Relaxed surfaces of La7ThSiTa7O32 (P1)

Miller indices refer to the conventional cell with roughly a = 9.3 Å, b = 11.0 Å, c = 9.5 Å, alpha = 54.5°, beta = 78.5°, gamma = 54.2°. A slab's termination, or an adsorbate's site, needn't be the most stable one. Unless it was free, the lattice is the bulk crystal's, which may come from another functional.

A (100) slab (14 La, 64 O, 2 Si, 14 Ta and 2 Th atoms), relaxed in PBEsol with the first 40 atoms held:
96
Lattice="9.4866 0 0 -3.131 8.9641 0 0 0 28.8166" pbc="T T F"
Ta 3.449 2.804 11.847
Ta 6.471 0.356 11.939
O 1.523 3.327 11.927
Ta 0.169 4.807 11.924
O -1.117 6.342 11.908
Ta 6.538 7.138 11.863
O 4.683 7.86 11.936
O 5.245 1.909 11.986
O 7.596 1.363 13.164
O 2.754 1.481 13.225
La 6.581 3.659 13.228
O 1.161 5.852 13.18
La 0.229 8.135 13.194
O 5.975 5.955 13.263
La 3.525 6.118 13.276
Th 0.401 1.577 13.428
O 4.074 3.806 13.453
O -2.286 8.292 13.511
O -0.508 3.807 13.585
O 2.588 8.415 13.557
O 6.019 2.612 15.232
O -0.332 7.126 15.233
O 4.337 7.001 15.273
O 1.14 2.418 15.401
La 3.536 2.741 15.504
O 2.586 4.996 15.535
La 6.57 0.306 15.611
O 4.125 0.474 15.595
O 8.964 0.631 15.609
La 0.226 4.792 15.631
O 7.295 4.931 15.603
La 6.69 7.269 15.575
O 1.648 0.134 16.786
Si 0.388 1.543 16.809
O -0.945 2.885 16.838
Ta 6.715 3.603 16.842
O 4.818 4.429 16.841
Ta 0.245 8.199 16.832
Ta 3.567 6.009 16.852
O 2.181 7.447 16.857
O 2.524 1.57 7.873
O 7.236 1.635 7.886
O 0.997 6.092 7.862
O 5.558 6.018 8.061
O -2.492 8.393 8.135
O -0.791 4.049 8.163
O 3.886 4.029 8.325
O 2.336 8.553 8.257
La 1.597 3.884 8.433
La 4.809 1.882 8.478
La -1.677 6.143 8.549
La 4.691 8.274 8.544
Ta 1.672 0.56 9.254
Ta 7.883 2.746 9.274
O 6.19 3.729 9.327
Si 4.795 5.095 9.312
Ta 1.625 7.151 9.291
O 0.302 1.989 9.392
O 3.464 6.378 9.441
O -0.222 7.947 9.422
O 7.291 1.019 10.328
O 1.003 5.408 10.327
O 3.116 1.631 10.356
O 6.002 6.058 10.408
O 4.104 4.314 10.841
O -2.322 8.806 10.996
O -1.24 3.672 11.106
O 1.961 8.153 11.095
O 6.067 1.941 17.819
O -0.343 6.491 17.786
O 5.027 7.016 17.776
O 1.436 2.547 17.922
O 9.055 0.777 18.203
O 7.028 4.585 18.524
O 2.675 5.343 18.47
O 3.759 0.149 18.555
O 3.434 8.778 19.274
O 3.875 2.76 19.435
O -2.322 7.396 19.444
Ta 5.37 8.185 19.353
Ta 5.227 1.273 19.484
Ta 2.092 3.587 19.464
O 0.282 4.453 19.471
Ta -1.114 5.815 19.525
La 8.5 2.47 19.861
Th 2.245 6.941 20.214
La 5.287 4.623 20.306
La 2.153 0.168 20.403
O 4.537 6.835 20.534
O 6.258 2.424 20.581
O 0.016 6.926 20.636
O 1.381 2.348 20.688
O 9.037 0.374 20.768
O 2.718 4.832 20.895
O 4.559 0.181 20.952
O 7.456 4.982 20.965

A (111) slab (14 La, 64 O, 2 Si, 14 Ta and 2 Th atoms), relaxed in PBEsol with the first 40 atoms held:
96
Lattice="9.3823 0 0 -1.9485 9.2843 0 0 0 29.7856" pbc="T T F"
Ta 8.381 0.14 12.217
O -0.157 4.126 12.349
O -1.123 8.805 12.256
O 6.356 5.409 12.365
La -0.596 6.505 12.477
O 4.867 3.085 12.653
O 9.046 1.557 13.485
O 4.647 0.494 13.73
O 5.715 8.408 13.72
O 3.769 5.258 13.79
Th 2.966 7.43 13.773
Ta 5.549 4.482 13.879
O 1.738 3.22 14.002
La 1.958 0.729 14.058
Ta -0.25 3.514 14.152
O 7.187 3.378 14.337
O 0.77 7.725 14.258
O -0.207 5.389 14.73
O 6.119 5.974 15.056
La 5.881 1.373 15.577
O 4.948 3.588 15.565
O -1.269 7.72 15.571
Ta 6.213 7.888 15.596
O 4.108 8.124 15.637
O 1.979 6.28 15.823
Si 0.317 6.861 15.795
O 3.075 1.565 15.942
O 0.223 2.912 16.054
La 2.657 3.976 16.087
O 8.209 0.486 16.265
O 0.89 8.269 16.919
O -0.221 5.971 17.243
La 6.305 4.83 17.253
O 7.02 2.564 17.411
O 5.907 7.249 17.377
Ta 8.82 1.928 17.513
O 4.969 0.608 17.595
Ta 2.967 0.777 17.672
O 4.051 5.186 17.719
La 3.173 7.406 17.681
O 1.741 1.986 7.786
O -0.064 4.155 8.175
O 3.884 3.578 8.31
Ta 1.813 3.696 8.411
La -0.653 6.578 8.409
O -1.494 8.653 8.394
O 6.505 2.093 8.533
O 6.117 6.581 8.678
O 1.95 5.742 8.803
La 5.657 9.016 8.812
O 3.49 8.117 8.981
Si 5.141 2.837 9.057
La 1.784 0.671 9.802
O 4.395 1.724 10.047
O 5.845 4.016 10.015
O 0.663 7.75 9.977
O 1.473 3.15 10.145
La 8.187 3.291 10.141
Ta 2.489 7.075 10.098
O 7.937 5.705 10.36
Ta 5.888 5.971 10.419
O 8.87 1.043 10.456
O 3.974 5.86 10.747
O 5.921 7.884 11.042
O 2.909 8.542 11.56
Ta 4.797 1.169 11.894
O 6.749 1.26 11.874
O 2.827 1.441 12.045
La 2.633 4.015 12.007
O 1.751 6.261 12.043
O 1.018 0.761 18.059
O 2.998 2.744 18.291
O -0.005 3.492 18.71
Ta -0.019 5.426 19.089
O 1.888 5.611 19.074
O 7.329 5.7 19.23
La 6.977 8.123 19.227
O 8.318 1.142 19.376
Ta 3.397 4.285 19.527
O 4.46 8.219 19.543
O 3.568 0.326 19.671
O 5.237 3.651 19.719
La 6.006 1.424 19.834
O -0.139 7.383 19.848
O 2.28 3.382 20.757
O 4.045 5.673 20.839
Th 0.174 2.541 20.89
O -0.278 4.797 20.941
Ta 0.774 8.584 20.94
La 6.57 4.886 21.225
Ta 4.233 7.67 21.3
O 7.425 2.762 21.368
O 6.079 7.298 21.536
O 1.366 0.405 21.572
O 6.065 0.152 21.823
O 2.163 7.675 21.801

A (321) slab (28 La, 128 O, 4 Si, 28 Ta and 4 Th atoms), relaxed in PBEsol with the first 81 atoms held:
192
Lattice="14.6488 0 0 -6.5142 14.0401 0 0 0 27.954" pbc="T T F"
O 10.746 1.065 11.827
O 7.458 8.224 11.773
O -0.065 0.824 11.905
O -3.187 7.919 11.891
O 3.721 1.709 11.983
O 1.195 3.338 12.019
O -2.062 10.26 12.023
Ta 1.74 1.427 12.221
Si -1.534 8.451 12.178
O 0.238 8.859 12.161
Ta -0.048 4.981 12.282
La 7.196 5.794 12.281
Ta -3.217 11.824 12.289
La 8.643 2.149 12.373
O -1.085 6.627 12.392
La 5.332 9.18 12.361
Th 4.035 12.773 12.418
O 2.97 8.148 12.544
O -4.39 13.513 12.526
O 6.325 1.158 12.568
Ta 5.187 2.815 12.627
La 11.251 5.566 12.644
La 7.959 12.52 12.598
Ta 1.814 9.767 12.736
La 12.718 1.949 12.839
Ta 3.412 6.218 12.839
La 9.477 8.942 12.814
Ta 0.169 13.27 12.84
O 2.037 13.769 13.036
O 3.92 4.292 13.077
O 5.207 6.826 13.086
O 0.673 11.365 13.067
O -1.798 12.876 13.137
O 1.454 5.891 13.174
O 6.857 3.668 13.302
O 9.165 6.542 13.275
O 3.592 10.732 13.365
O 5.921 13.52 13.433
O 10.872 3.354 13.534
O 7.625 10.388 13.514
O -1.682 8.587 13.949
O -0.745 4.054 13.974
O -3.963 10.986 14.005
O 1.651 1.715 14.149
O 4.853 2.44 14.597
O 1.646 9.439 14.618
O 8.831 2.073 14.693
O 5.553 9.142 14.693
O 0.067 13.32 14.838
O 3.354 6.161 14.891
O 7.192 5.92 14.97
O 10.978 6.805 15.047
O 4.07 13.015 14.955
O 11.71 1.316 15.087
O 8.452 8.434 15.083
Si 5.723 13.546 15.242
O 7.495 13.955 15.226
Ta 8.998 6.523 15.286
Ta 7.21 10.077 15.346
La -0.195 10.89 15.346
La 4.455 0.235 15.426
Ta 10.555 2.88 15.354
La 1.251 7.245 15.437
Th 3.158 3.829 15.482
O 6.173 11.723 15.457
O 9.382 4.568 15.59
O -1.066 6.254 15.633
O -4.421 13.244 15.608
La 7.082 3.576 15.662
Ta -2.204 7.911 15.691
La 3.86 10.662 15.708
Ta 0.937 0.823 15.801
Ta -0.709 4.326 15.904
La 5.326 7.045 15.904
Ta -3.98 11.314 15.904
La 2.085 14.038 15.878
O -0.204 2.421 16.132
O 1.16 4.825 16.1
O -3.471 9.388 16.142
O 11.974 3.932 16.202
O -2.185 11.922 16.15
O 10.242 4.533 8.138
O 6.547 12.796 8.107
O 2.468 5.868 8.435
O -0.812 12.908 8.39
O -1.608 6.41 8.507
O -4.625 13.404 8.488
O 1.834 11.953 8.629
O 0.023 2.98 8.747
O 5.228 5.332 8.775
O -3.009 9.855 8.784
O 4.423 2.851 8.885
O 0.805 9.543 8.857
O 4.435 10.765 8.86
O 9.027 0.425 9.002
O 12.185 1.635 9.029
O 7.31 3.791 8.995
O 3.102 8.373 9.047
La -0.047 0.544 9.06
La 12.62 4.142 9.135
La 0.467 7.264 9.085
O 7.133 10 9.203
Ta 2.58 10.351 9.195
Ta 0.71 13.618 9.228
La 3.925 0.449 9.319
Si 5.678 3.812 9.324
Ta 3.958 6.663 9.295
La -4.91 11.275 9.283
Ta 9.071 4.539 9.538
Th -3.252 7.685 9.474
Ta 6.044 11.72 9.478
La 1.936 3.737 9.613
O 8.102 6.394 9.588
O 6.357 1.115 9.683
La -1.114 10.736 9.705
Ta 10.64 1.01 9.804
Ta 7.515 8.204 9.887
O 9.847 2.745 10.041
O 5.589 7.737 10.021
O 9.367 8.753 9.979
O 1.931 1.44 10.211
O 4.731 13.203 10.156
O 10.815 5.638 10.338
O 7.774 12.493 10.299
O -1.302 8.376 10.399
O 0.427 5.378 10.461
O -2.839 12.33 10.461
O 3.407 5.91 10.912
O 0.353 12.803 10.918
O 5.65 3.834 11.007
O 2.534 10.618 11.042
O -1.678 3.99 11.539
O 8.814 4.409 11.528
O 5.709 11.323 11.537
O -4.892 11.008 11.613
O 8.711 10.961 16.182
O 2.694 1.814 16.441
O 5.11 4.593 16.368
O -0.565 8.791 16.37
O 1.776 11.621 16.374
O 3.605 8.516 16.707
O 6.951 1.465 16.752
O 5.605 13.71 16.972
O 9.837 2.104 17.102
O 6.614 9.127 17.089
O 8.835 6.841 17.212
O -2.572 7.491 17.646
O 4.756 0.309 17.656
O 0.759 0.493 17.692
O 1.475 7.271 17.717
O -0.81 4.381 17.89
O -4.068 11.288 17.915
O 3.324 4.107 18.04
Si 4.955 4.674 18.07
O 4.443 6.362 18.14
O -0.161 10.991 18.133
O 3.619 12 18.197
O 6.656 5.164 18.293
Ta 1.649 11.587 18.264
O 1.115 13.39 18.441
Th 10.469 8.986 18.515
La -0.886 2.056 18.557
Ta 3.208 8 18.649
Ta 6.374 1.273 18.673
O 5.43 2.995 18.654
Ta 5.205 13.111 18.662
La 2.895 1.638 18.817
Ta 8.326 6.075 18.837
La -0.42 8.555 18.776
Ta 9.868 2.363 18.936
O 9.29 4.349 18.945
La 11.963 5.455 18.913
Ta 6.619 9.391 18.923
O 2.075 9.73 18.91
O 6.176 11.349 18.913
La -2.1 12.345 18.913
La 8.712 12.46 18.896
La 1.219 5.213 18.964
O 10.582 0.534 19.25
O 8.46 10.016 19.31
O 1.007 2.844 19.432
O 11.596 3.07 19.399
O 7.285 7.598 19.447
O 4.823 8.93 19.367
O 8.074 1.924 19.456
O -2.427 9.718 19.459
O 6.757 13.863 19.492
O -0.79 6.443 19.634
O 9.953 6.91 19.568
O -4.019 13.453 19.585
O 5.495 0.353 20.007
O 2.532 6.97 20.012

A (001) slab (14 La, 64 O, 2 Si, 14 Ta and 2 Th atoms), relaxed in PBEsol with the first 40 atoms held:
96
Lattice="9.333 0 0 -2.9135 8.9185 0 0 0 30.1191" pbc="T T F"
O 1.809 2.103 12.309
O 5.038 6.579 12.319
O 9.143 0.044 12.537
O 3.029 4.494 12.485
Ta 3.617 2.58 12.668
O 4.455 0.806 12.834
O -1.709 5.28 12.859
Ta 6.801 7.058 12.863
O 5.236 3.625 13.375
Ta 7.17 3.409 13.495
Ta 1.043 7.897 13.514
O -0.873 8.097 13.473
O -0.177 3.425 13.741
O 3.064 7.931 13.883
O 1.173 6.046 13.974
O 7.227 1.554 14.076
La 3.966 5.768 14.333
La 0.725 1.31 14.36
O 3.004 2.398 14.644
O 6.205 6.908 14.727
O 7.085 3.98 15.392
O 0.965 8.476 15.433
La 0.027 4.919 15.73
Th 6.269 0.397 15.838
O 8.797 0.184 16.086
O 2.693 4.797 16.081
O 0.893 2.831 16.291
O 4.251 7.297 16.359
Si 6.058 7.412 16.544
O 4.836 2.821 16.604
Ta 2.889 2.939 16.564
O -1.496 7.427 16.656
O 5.905 5.693 17.115
O 2.477 1.114 17.31
Ta 6.421 3.862 17.266
Ta 0.187 8.19 17.25
O 6.977 1.83 17.482
O 0.785 6.306 17.513
O 2.114 8.628 17.728
O -1.084 4.137 17.775
O 2.456 7.394 7.823
O -0.77 3.027 7.926
La 4.6 8.305 8.216
Th 1.409 3.818 8.416
O 3.805 3.668 8.513
O -2.215 8.297 8.474
O 5.545 6.307 8.628
O -0.034 6.355 8.776
O 2.368 1.865 8.89
O 5.846 2.156 8.915
Si 4.101 2.113 9.214
Ta -1.909 6.577 9.171
O 4.149 0.354 9.491
Ta 7.574 2.822 9.535
Ta 1.651 7.398 9.494
O 7.096 4.677 9.784
O 8.096 0.897 9.88
O 2.062 5.337 9.882
O 0.263 3.189 10.199
O 3.493 7.589 10.159
La 4.399 5.153 10.386
La 1.053 0.786 10.504
O 4.159 2.653 10.811
O -1.844 7.222 10.91
O 7.223 2.696 11.625
O 1.12 7.282 11.595
La 6.847 0.233 11.984
La 0.758 4.762 11.983
La -0.075 1.542 18.073
La 3.094 6.098 18.098
O 5.973 8.003 18.344
O 2.893 3.648 18.424
O 5.784 3.636 19.171
O -0.271 8.045 19.216
La 5.653 1.086 19.629
La -0.44 5.528 19.686
O 3.688 7.587 19.849
O 0.534 3.111 19.872
O 7.975 0.977 20.084
O 1.87 5.437 20.17
O 6.324 6.141 20.336
O 3.11 1.716 20.367
Ta 5.56 7.932 20.378
Ta 2.342 3.481 20.538
Ta 5.905 4.235 20.94
Ta -0.213 8.69 20.957
O 0.801 0.082 21.21
O 4.035 4.53 21.331
O 7.805 4.384 21.434
O 1.688 8.867 21.424
O 6.13 2.496 21.59
O -0.02 6.983 21.667
La -0.584 2.322 21.794
La 2.686 6.85 21.836
O 4.819 7.729 22.105
O 1.575 3.242 22.21
